Relaxed structures: R-3m Sr3V2O8(0001) on P3221 SiO2(10-10)

2 cells of Sr3V2O8(0001) on 2 of SiO2(10-10), with [1-210] along [0001]; the film is strained by +0.9% and −3.5% in the plane and +1.1% along its normal. The learned potential PET-MAD placed the film on the substrate, for up to three pairs of terminations. DFT then relaxed up to 6 Å on each side of the interface, with the rest of the substrate held and the rest of the film rigid, and the same atoms of each slab alone.

The interface (108 O, 30 Si, 18 Sr and 12 V atoms), relaxed in r2SCAN+rVV10:
168
Lattice="0 5.3827 0 -9.748 0 0 0 0 53.76" pbc="T T F"
O -8.764 3.945 6.907
O -3.89 3.945 6.907
O -6.995 0.761 7.146
O -2.122 0.761 7.146
Si -8.28 5.165 7.697
Si -3.406 5.165 7.697
Si -5.91 1.584 7.914
Si -1.036 1.584 7.914
O -9.342 1.032 8.003
O -4.468 1.032 8.003
O -6.19 2.802 8.859
O -1.316 2.802 8.859
O -7.778 4.863 9.261
O -2.904 4.863 9.261
Si -7.112 3.586 9.956
Si -2.238 3.586 9.956
O -8.122 2.469 10.531
O -3.248 2.469 10.531
O -6.176 4.16 11.143
O -1.302 4.16 11.143
O -5.216 1.18 11.666
O -0.342 1.18 11.666
Si -8.619 1.802 11.911
Si -3.745 1.802 11.911
Si -6.179 0 12.211
Si -1.305 0 12.211
O -7.656 0.604 12.437
O -2.782 0.604 12.437
O -8.641 2.984 13.006
O -3.767 2.984 13.006
O -5.636 4.779 13.604
O -0.762 4.779 13.604
Si -9.575 3.588 14.172
Si -4.701 3.588 14.172
O -5.636 2.398 14.74
O -0.762 2.398 14.74
O -8.641 4.193 15.338
O -3.767 4.193 15.338
O -7.656 1.19 15.906
O -2.782 1.19 15.906
Si -6.179 1.794 16.132
Si -1.305 1.794 16.132
Si -8.616 0 16.432
Si -3.742 0 16.432
O -5.219 0.604 16.658
O -0.345 0.604 16.658
O -6.204 2.984 17.227
O -1.33 2.984 17.227
O -8.073 4.779 17.825
O -3.199 4.779 17.825
Si -7.138 3.588 18.393
Si -2.264 3.588 18.393
O -8.073 2.398 18.961
O -3.199 2.398 18.961
O -6.204 4.193 19.559
O -1.33 4.193 19.559
O -5.219 1.19 20.128
O -0.345 1.19 20.128
Si -8.616 1.794 20.353
Si -3.742 1.794 20.353
Si -6.179 0 20.653
Si -1.305 0 20.653
O -7.656 0.604 20.879
O -2.782 0.604 20.879
O -8.641 2.984 21.448
O -3.767 2.984 21.448
O -5.63 4.777 22.045
O -0.75 4.795 22.047
Si -9.579 3.588 22.595
Si -4.681 3.605 22.637
O -0.753 2.382 23.112
O -5.638 2.476 23.311
O -8.655 4.123 23.798
O -3.735 4.254 23.77
O -2.821 1.299 24.117
O -7.637 1.047 24.291
Si -1.341 1.828 24.497
Si -6.223 1.749 24.621
Si -3.692 0.128 24.791
Si -8.682 5.342 24.856
O -0.437 0.554 24.991
O -5.212 0.586 25.136
O -1.383 3.017 25.599
O -6.464 2.755 25.878
O -2.954 5.09 26.169
O -8.27 4.639 26.291
O -3.786 2.599 26.533
Si -2.571 3.556 26.591
O -8.878 2.02 26.783
Si -7.791 3.12 26.764
Sr -0.082 0.265 28.04
Sr -5.029 1.631 28.088
O -1.938 3.814 28.121
O -7.174 3.313 28.315
O -7.274 0.609 28.877
O -2.41 1.198 28.884
O -4.902 4.71 29.162
V -1.683 2.597 29.443
V -6.559 4.585 29.408
O -0.054 2.314 29.476
O -0.303 5.093 30.604
O -5.209 1.965 30.65
Sr -7.962 1.967 30.941
Sr -3.202 5.247 30.913
O -2.302 2.855 31.01
O -6.989 4.398 31.039
V -4.993 2.33 32.3
V -0.128 4.861 32.267
O -4.384 3.866 32.743
O -9.249 3.343 32.754
O -8.867 0.697 32.909
O -4 1.124 32.967
O -6.543 2.185 33.022
O -1.689 5.041 32.973
Sr -1.74 2.26 33.469
Sr -6.614 4.951 33.469
Sr -8.234 2.246 34.929
Sr -3.36 4.938 34.929
O -5.805 0.886 35.514
O -0.892 0.924 35.508
O -3.371 2.266 35.532
O -5.766 3.616 35.508
O -0.931 3.577 35.514
O -8.245 4.957 35.532
V -4.982 2.245 36.127
V -0.108 4.937 36.127
O -8.191 2.26 37.351
O -3.316 4.952 37.351
Sr -1.739 2.253 37.591
Sr -6.613 4.945 37.591
O -5.031 2.243 37.832
O -0.157 4.934 37.832
V -8.241 2.259 39.056
V -3.367 4.95 39.056
O -0.103 2.232 39.649
O -4.977 4.923 39.649
O -7.454 0.891 39.676
O -2.545 0.928 39.669
O -7.419 3.619 39.669
O -2.58 3.582 39.676
Sr -4.989 2.26 40.255
Sr -0.115 4.951 40.255
Sr -1.736 2.246 41.715
Sr -6.61 4.938 41.715
O -6.657 2.253 42.216
O -1.783 4.944 42.216
O -9.072 0.882 42.287
O -4.186 0.945 42.337
O -9.06 3.637 42.337
O -4.199 3.573 42.287
V -8.244 2.244 42.86
V -3.37 4.936 42.86
O -1.45 2.249 44.137
O -6.324 4.94 44.137
Sr -5.2 2.287 44.398
Sr -0.326 4.979 44.398
O -8.082 2.174 44.551
O -3.208 4.865 44.551
V -1.776 2.267 45.82
V -6.65 4.959 45.82
O -3.418 2.003 46.216
O -8.292 4.695 46.216
O -6.154 1.049 46.496
O -0.819 1.064 46.534
O -1.28 3.74 46.496
O -5.693 3.755 46.534
Sr -8.345 2.251 46.843
Sr -3.471 4.942 46.843

The strained slab of R-3m Sr3V2O8(0001) alone (48 O, 18 Sr and 12 V atoms), relaxed in r2SCAN+rVV10:
78
Lattice="0 5.3827 0 -9.748 0 0 0 0 32" pbc="T T F"
Sr -5.197 2.205 6.733
Sr -9.611 4.891 6.779
O -2.929 1.426 6.982
O -7.328 0.824 7.087
O -0.194 2.042 7.091
O -4.994 4.742 7.17
O -7.441 3.507 7.335
O -2.035 4.025 7.487
V -1.746 2.369 7.75
V -6.56 4.877 7.827
O -4.931 2.184 9.044
O -9.503 5 9.082
Sr -3.405 5.243 9.196
Sr -8.306 2.053 9.251
O -1.724 1.986 9.427
O -6.51 5.095 9.51
V -4.999 2.323 10.742
V -0.078 4.898 10.749
O -1.729 4.887 11.216
O -6.618 2.289 11.305
O -9.108 3.478 11.33
O -4.259 3.755 11.268
O -9.025 0.839 11.437
O -4.12 1.03 11.404
Sr -1.739 2.264 11.901
Sr -6.613 4.955 11.901
Sr -8.233 2.25 13.361
Sr -3.359 4.942 13.361
O -5.804 0.89 13.945
O -0.89 0.928 13.939
O -5.764 3.619 13.939
O -0.93 3.581 13.945
O -3.37 2.269 13.964
O -8.244 4.961 13.964
V -4.981 2.249 14.558
V -0.107 4.94 14.558
O -8.189 2.264 15.782
O -3.315 4.955 15.782
Sr -1.738 2.257 16.023
Sr -6.612 4.949 16.023
O -5.03 2.247 16.264
O -0.156 4.938 16.264
V -8.239 2.263 17.488
V -3.365 4.954 17.488
O -7.453 0.895 18.107
O -2.544 0.932 18.101
O -0.102 2.236 18.081
O -7.418 3.623 18.101
O -2.579 3.586 18.107
O -4.976 4.927 18.081
Sr -4.988 2.264 18.686
Sr -0.114 4.955 18.686
Sr -1.734 2.25 20.146
Sr -6.608 4.942 20.146
O -6.656 2.257 20.648
O -1.782 4.948 20.648
O -9.071 0.886 20.719
O -4.197 3.577 20.719
O -4.185 0.949 20.768
O -9.059 3.64 20.768
V -8.243 2.248 21.292
V -3.369 4.939 21.292
O -1.448 2.253 22.569
O -6.322 4.944 22.569
Sr -5.199 2.291 22.83
Sr -0.325 4.983 22.83
O -8.081 2.178 22.983
O -3.207 4.869 22.983
V -1.774 2.271 24.251
V -6.648 4.963 24.251
O -3.417 2.007 24.648
O -8.291 4.698 24.648
O -6.153 1.053 24.928
O -1.279 3.744 24.928
O -0.817 1.067 24.965
O -5.691 3.759 24.965
Sr -8.344 2.255 25.275
Sr -3.47 4.946 25.275

The interface (108 O, 30 Si, 18 Sr and 12 V atoms), relaxed in r2SCAN+rVV10:
168
Lattice="0 5.3827 0 -9.748 0 0 0 0 56" pbc="T T F"
O -5.275 4.505 7.423
O -0.401 4.505 7.423
Si -4.905 3.753 8.674
Si -0.031 3.753 8.674
O -5.613 2.419 9.216
O -0.739 2.419 9.216
O -8.673 4.196 9.77
O -3.799 4.196 9.77
O -7.62 1.178 10.36
O -2.746 1.178 10.36
Si -6.153 1.794 10.606
Si -1.279 1.794 10.606
Si -8.588 5.38 10.882
Si -3.714 5.38 10.882
O -5.193 0.599 11.112
O -0.319 0.599 11.112
O -6.186 2.972 11.708
O -1.312 2.972 11.708
O -8.052 4.76 12.265
O -3.178 4.76 12.265
Si -7.129 3.579 12.868
Si -2.255 3.579 12.868
O -8.072 2.396 13.433
O -3.198 2.396 13.433
O -6.204 4.193 14.033
O -1.33 4.193 14.033
O -5.219 1.19 14.602
O -0.345 1.19 14.602
Si -8.616 1.794 14.827
Si -3.742 1.794 14.827
Si -6.179 0 15.127
Si -1.305 0 15.127
O -7.656 0.604 15.353
O -2.782 0.604 15.353
O -8.641 2.984 15.922
O -3.767 2.984 15.922
O -5.636 4.779 16.52
O -0.762 4.779 16.52
Si -9.575 3.588 17.088
Si -4.701 3.588 17.088
O -5.636 2.398 17.656
O -0.762 2.398 17.656
O -8.641 4.193 18.254
O -3.767 4.193 18.254
O -7.656 1.19 18.823
O -2.782 1.19 18.823
Si -6.179 1.794 19.049
Si -1.305 1.794 19.049
Si -8.616 0 19.349
Si -3.742 0 19.349
O -5.219 0.604 19.574
O -0.345 0.604 19.574
O -6.204 2.984 20.143
O -1.33 2.984 20.143
O -8.073 4.779 20.741
O -3.199 4.779 20.741
Si -7.138 3.588 21.309
Si -2.264 3.588 21.309
O -8.073 2.398 21.877
O -3.199 2.398 21.877
O -6.204 4.193 22.475
O -1.33 4.193 22.475
O -5.219 1.19 23.044
O -0.345 1.19 23.044
Si -8.616 1.794 23.27
Si -3.742 1.794 23.27
Si -1.306 0.007 23.563
Si -6.179 5.382 23.569
O -7.658 0.597 23.771
O -2.789 0.594 23.778
O -8.666 2.955 24.415
O -3.78 2.977 24.371
O -5.663 4.735 24.958
O -0.735 4.814 24.956
Si -4.839 3.449 25.494
Si -9.714 3.51 25.519
O -5.809 2.198 25.82
O -1.057 2.343 25.793
O -7.889 0.888 26.822
O -4.028 3.908 26.827
O -3.043 0.976 26.922
O -9.009 3.942 26.925
Si -6.481 1.625 27.189
Si -1.67 1.826 27.192
Si -3.989 5.294 27.652
Si -8.905 5.37 27.68
O -5.521 0.418 27.8
O -0.628 0.651 27.79
O -6.685 2.73 28.268
O -1.805 2.861 28.365
O -3.581 5.067 29.253
O -8.4 5.367 29.295
Sr -6.144 4.024 29.921
Sr -1.282 1.412 30.087
O -3.594 2.492 30.507
O -8.615 2.635 30.453
V -7.96 1.125 30.68
V -3.045 4.062 30.654
O -6.297 1.127 30.841
O -1.393 4.207 30.896
O -3.811 4.601 32.088
O -8.637 0.636 32.179
O -6.636 3.626 32.382
Sr -4.589 1.547 32.535
O -1.74 1.686 32.468
Sr -9.439 3.682 32.557
V -6.416 4.024 33.994
V -1.542 1.216 34.058
O -5.818 0.205 34.367
O -0.922 5.032 34.377
O -3.123 1.274 34.731
O -0.509 2.388 34.735
O -5.362 2.855 34.653
O -7.979 3.914 34.705
Sr -8.021 1.264 35.154
Sr -3.147 3.955 35.154
Sr -4.767 1.277 36.614
Sr -9.641 3.968 36.614
O -9.652 1.258 37.217
O -7.173 2.599 37.192
O -2.338 2.637 37.198
O -4.778 3.949 37.217
O -7.212 5.329 37.198
O -2.299 5.291 37.192
V -1.515 1.278 37.811
V -6.389 3.97 37.811
O -4.723 1.263 39.035
O -9.597 3.955 39.035
Sr -8.02 1.27 39.276
Sr -3.146 3.962 39.276
O -1.564 1.28 39.517
O -6.438 3.972 39.517
V -4.774 1.264 40.741
V -9.648 3.956 40.741
O -6.384 1.292 41.334
O -1.51 3.983 41.334
O -8.826 2.596 41.354
O -3.987 2.632 41.361
O -8.861 5.324 41.361
O -3.952 5.287 41.354
Sr -1.522 1.264 41.939
Sr -6.396 3.955 41.939
Sr -8.017 1.277 43.399
Sr -3.143 3.968 43.399
O -3.19 1.27 43.901
O -8.064 3.962 43.901
O -5.606 2.642 43.972
O -0.719 2.578 44.021
O -5.593 5.27 44.021
O -0.731 5.333 43.972
V -4.777 1.279 44.545
V -9.651 3.971 44.545
O -7.731 1.275 45.822
O -2.857 3.966 45.822
Sr -1.733 1.236 46.083
Sr -6.607 3.927 46.083
O -4.615 1.349 46.236
O -9.489 4.041 46.236
V -8.056 1.256 47.504
V -3.183 3.947 47.504
O -9.699 1.52 47.901
O -4.825 4.212 47.901
O -7.1 2.46 48.219
O -2.687 2.474 48.181
O -7.561 5.166 48.181
O -2.226 5.151 48.219
Sr -4.878 1.272 48.528
Sr -0.004 3.964 48.528
